Relaxed crystal structures

BiS2 (C2/m), relaxed in vdW-DF-cx:
{"group": "C2/m", "cell": {"a": 15.833, "b": 3.993, "c": 11.198, "beta": 127.96}, "sites": [["Bi", "4i", 0.1002, 0, 0.3717], ["Bi", "4i", 0.2077, 0, 0.1142], ["S", "4i", 0.153, 0, 0.8364], ["S", "4i", 0.2844, 0, 0.652], ["S", "4i", 0.4234, 0, 0.4689], ["S", "4i", 0.4637, 0, 0.0529]]}

BiS2 (Cmc21), relaxed in vdW-DF-cx:
{"group": "Cmc2_1", "cell": {"a": 4, "b": 15.772, "c": 9.033}, "sites": [["Bi", "4a", 0, 0.7684, 0.369], ["Bi", "4a", 0, 0.4558, 0.1418], ["S", "4a", 0, 0.3897, 0.4095], ["S", "4a", 0, 0.8331, 0.0955], ["S", "4a", 0, 0.0527, 0.2924], ["S", "4a", 0, 0.1749, 0.2051]]}

BiSeS (Cmc21), relaxed in vdW-DF-cx:
{"group": "Cmc2_1", "cell": {"a": 4.055, "b": 16.424, "c": 9.224}, "sites": [["Bi", "4a", 0, 0.7708, 0.364], ["Bi", "4a", 0, 0.4486, 0.1448], ["S", "4a", 0, 0.3871, 0.406], ["S", "4a", 0, 0.8317, 0.0967], ["Se", "4a", 0, 0.0435, 0.3068], ["Se", "4a", 0, 0.1763, 0.201]]}

LaBi3S8 (Cm), relaxed in vdW-DF-cx:
{"group": "Cm", "cell": {"a": 15.766, "b": 4.016, "c": 8.994, "beta": 90.03}, "sites": [["La", "2a", 0.756, 0, 0.396], ["Bi", "2a", 0.4483, 0, 0.1508], ["S", "2a", 0.3869, 0, 0.4205], ["S", "2a", 0.8293, 0, 0.0984], ["S", "2a", 0.0498, 0, 0.2954], ["S", "2a", 0.1725, 0, 0.2071], ["Bi", "2a", 0.2255, 0, 0.8845], ["Bi", "2a", 0.5364, 0, 0.6301], ["S", "2a", 0.6049, 0, 0.9047], ["S", "2a", 0.1686, 0, 0.5953], ["S", "2a", 0.9455, 0, 0.78], ["S", "2a", 0.8201, 0, 0.7112]]}

LaBi7S16 (Cm), no spin, relaxed in vdW-DF-cx:
{"group": "Cm", "cell": {"a": 15.773, "b": 4.007, "c": 17.988, "beta": 89.92}, "sites": [["La", "2a", 0.757, 0, 0.1968], ["Bi", "2a", 0.4506, 0, 0.0744], ["S", "2a", 0.3888, 0, 0.2099], ["S", "2a", 0.8323, 0, 0.0496], ["S", "2a", 0.053, 0, 0.1483], ["S", "2a", 0.1753, 0, 0.1027], ["Bi", "2a", 0.2259, 0, 0.4405], ["Bi", "2a", 0.5366, 0, 0.3119], ["S", "2a", 0.6061, 0, 0.4508], ["S", "2a", 0.1694, 0, 0.2975], ["S", "2a", 0.9464, 0, 0.3889], ["S", "2a", 0.8209, 0, 0.3548], ["Bi", "2a", 0.7693, 0, 0.6874], ["Bi", "2a", 0.4554, 0, 0.5704], ["S", "2a", 0.3899, 0, 0.7048], ["S", "2a", 0.8327, 0, 0.5471], ["S", "2a", 0.052, 0, 0.6454], ["S", "2a", 0.1749, 0, 0.6034], ["Bi", "2a", 0.2325, 0, 0.9365], ["Bi", "2a", 0.5462, 0, 0.8201], ["S", "2a", 0.6107, 0, 0.9545], ["S", "2a", 0.1698, 0, 0.7971], ["S", "2a", 0.9495, 0, 0.894], ["S", "2a", 0.8265, 0, 0.8527]]}

BiSbS4 (Cmc21), relaxed in vdW-DF-cx:
{"group": "Cmc2_1", "cell": {"a": 3.953, "b": 15.564, "c": 9.12}, "sites": [["Sb", "4a", 0, 0.7686, 0.3575], ["Bi", "4a", 0, 0.457, 0.1535], ["S", "4a", 0, 0.3852, 0.4135], ["S", "4a", 0, 0.8334, 0.1045], ["S", "4a", 0, 0.0551, 0.3078], ["S", "4a", 0, 0.176, 0.2089]]}

Bi2SeS3 (Cmc21), relaxed in vdW-DF-cx:
{"group": "Cmc2_1", "cell": {"a": 4.025, "b": 16.102, "c": 9.066}, "sites": [["Bi", "4a", 0, 0.7689, 0.366], ["Bi", "4a", 0, 0.4505, 0.1374], ["S", "4a", 0, 0.3878, 0.4058], ["S", "4a", 0, 0.8307, 0.094], ["Se", "4a", 0, 0.0494, 0.3002], ["S", "4a", 0, 0.1778, 0.2042]]}

BiSeS (Cmc21), relaxed in vdW-DF-cx:
{"group": "Cmc2_1", "cell": {"a": 4.07, "b": 16.172, "c": 9.445}, "sites": [["Bi", "4a", 0, 0.7733, 0.364], ["Bi", "4a", 0, 0.4613, 0.1565], ["S", "4a", 0, 0.3915, 0.4074], ["Se", "4a", 0, 0.8365, 0.0909], ["S", "4a", 0, 0.0507, 0.3009], ["Se", "4a", 0, 0.1772, 0.2014]]}

Bi3SbSe4S4 (Cm), relaxed in vdW-DF-cx:
{"group": "Cm", "cell": {"a": 16.344, "b": 4.034, "c": 9.238, "beta": 90.2}, "sites": [["Bi", "2a", 0.7708, 0, 0.363], ["Bi", "2a", 0.4494, 0, 0.1528], ["S", "2a", 0.3881, 0, 0.4122], ["S", "2a", 0.8344, 0, 0.1003], ["Se", "2a", 0.0465, 0, 0.3161], ["Se", "2a", 0.177, 0, 0.1997], ["Sb", "2a", 0.2274, 0, 0.8551], ["Bi", "2a", 0.5499, 0, 0.6446], ["S", "2a", 0.617, 0, 0.9029], ["S", "2a", 0.1696, 0, 0.6009], ["Se", "2a", 0.9562, 0, 0.8088], ["Se", "2a", 0.8222, 0, 0.7037]]}

Bi2OS2 (P4/nmm), relaxed in rev-vdW-DF2:
{"group": "P4/nmm", "origin": 2, "cell": {"a": 3.97, "c": 13.974}, "sites": [["O", "2a", 0.75, 0.25, 0], ["Bi", "2c", 0.25, 0.25, 0.0906], ["Bi", "2c", 0.25, 0.25, 0.6321], ["S", "2c", 0.25, 0.25, 0.3952], ["S", "2c", 0.25, 0.25, 0.8129]]}

Bi2SeS3 (Cmc21), relaxed in vdW-DF-cx:
{"group": "Cmc2_1", "cell": {"a": 4.043, "b": 15.869, "c": 9.307}, "sites": [["Bi", "4a", 0, 0.7707, 0.369], ["Bi", "4a", 0, 0.4632, 0.1534], ["S", "4a", 0, 0.3915, 0.4105], ["Se", "4a", 0, 0.8354, 0.0923], ["S", "4a", 0, 0.0566, 0.2983], ["S", "4a", 0, 0.1773, 0.2089]]}

BiSbSe2S2 (Cmc21), relaxed in vdW-DF-cx:
{"group": "Cmc2_1", "cell": {"a": 4.011, "b": 16.246, "c": 9.261}, "sites": [["Sb", "4a", 0, 0.7721, 0.357], ["Bi", "4a", 0, 0.4506, 0.1553], ["S", "4a", 0, 0.3837, 0.4112], ["S", "4a", 0, 0.8326, 0.1067], ["Se", "4a", 0, 0.0466, 0.3202], ["Se", "4a", 0, 0.1784, 0.2045]]}

BiSbSe2S2 (Cmc21), relaxed in r2SCAN+rVV10:
{"group": "Cmc2_1", "cell": {"a": 4.04, "b": 16.239, "c": 9.556}, "sites": [["Sb", "4a", 0, 0.7714, 0.354], ["Bi", "4a", 0, 0.4523, 0.172], ["S", "4a", 0, 0.3818, 0.4131], ["S", "4a", 0, 0.8357, 0.1184], ["Se", "4a", 0, 0.0493, 0.3272], ["Se", "4a", 0, 0.1774, 0.2096]]}

Bi3SbTeSe3S4 (Cm), relaxed in vdW-DF-cx:
{"group": "Cm", "cell": {"a": 16.638, "b": 4.069, "c": 9.364, "beta": 91}, "sites": [["Bi", "2a", 0.77, 0, 0.357], ["Bi", "2a", 0.4468, 0, 0.1578], ["S", "2a", 0.3857, 0, 0.4113], ["S", "2a", 0.8328, 0, 0.1024], ["Se", "2a", 0.0442, 0, 0.3183], ["Se", "2a", 0.1724, 0, 0.2051], ["Sb", "2a", 0.2217, 0, 0.8685], ["Bi", "2a", 0.5489, 0, 0.6615], ["S", "2a", 0.6145, 0, 0.9147], ["S", "2a", 0.1634, 0, 0.6146], ["Se", "2a", 0.9598, 0, 0.8246], ["Te", "2a", 0.8192, 0, 0.7057]]}

Bi2SeS3 (Cmc21), relaxed in vdW-DF-cx:
{"group": "Cmc2_1", "cell": {"a": 4.029, "b": 16.083, "c": 9.207}, "sites": [["Bi", "4a", 0, 0.7711, 0.367], ["Bi", "4a", 0, 0.4541, 0.1492], ["S", "4a", 0, 0.3899, 0.4097], ["S", "4a", 0, 0.8342, 0.0987], ["S", "4a", 0, 0.0466, 0.299], ["Se", "4a", 0, 0.1746, 0.202]]}
